Relaxed crystal structures

Ti2FeNi (P4/mmm), relaxed in r2SCAN:
{"group": "P4/mmm", "cell": {"a": 3.006, "c": 5.897}, "sites": [["Ti", "2g", 0, 0, 0.2451], ["Fe", "1c", 0.5, 0.5, 0], ["Ni", "1d", 0.5, 0.5, 0.5]]}

Ti2TcGa (P4/mmm), relaxed in r2SCAN:
{"group": "P4/mmm", "cell": {"a": 3.179, "c": 6.004}, "sites": [["Ti", "2g", 0, 0, 0.2395], ["Tc", "1c", 0.5, 0.5, 0], ["Ga", "1d", 0.5, 0.5, 0.5]]}

Ti2TcSn (P4/mmm), relaxed in r2SCAN:
{"group": "P4/mmm", "cell": {"a": 3.334, "c": 6.008}, "sites": [["Ti", "2g", 0, 0, 0.226], ["Tc", "1c", 0.5, 0.5, 0], ["Sn", "1d", 0.5, 0.5, 0.5]]}

Ti2MoAl (P4/mmm), relaxed in r2SCAN:
{"group": "P4/mmm", "cell": {"a": 3.247, "c": 6.087}, "sites": [["Ti", "2g", 0, 0, 0.2344], ["Mo", "1c", 0.5, 0.5, 0], ["Al", "1d", 0.5, 0.5, 0.5]]}

Ti2NiCu (Pmm2), relaxed in r2SCAN:
{"group": "Pmm2", "cell": {"a": 4.306, "b": 2.738, "c": 4.636}, "sites": [["Ti", "1a", 0, 0, 0.285], ["Ti", "1c", 0.5, 0, 0.7071], ["Ni", "1b", 0, 0.5, 0.8187], ["Cu", "1d", 0.5, 0.5, 0.1738]]}

Ti2TcGa (F-43m), relaxed in r2SCAN:
{"group": "F-43m", "cell": {"a": 6.213}, "sites": [["Ti", "4a", 0, 0, 0], ["Ti", "4c", 0.25, 0.25, 0.25], ["Tc", "4b", 0.5, 0.5, 0.5], ["Ga", "4d", 0.75, 0.75, 0.75]]}

Ti2TcGa (P4/mmm), relaxed in r2SCAN:
{"group": "P4/mmm", "cell": {"a": 3.153, "c": 12.267}, "sites": [["Ti", "1a", 0, 0, 0], ["Ti", "2g", 0, 0, 0.2395], ["Ti", "1b", 0, 0, 0.5], ["Tc", "2h", 0.5, 0.5, 0.128], ["Ga", "2h", 0.5, 0.5, 0.3662]]}
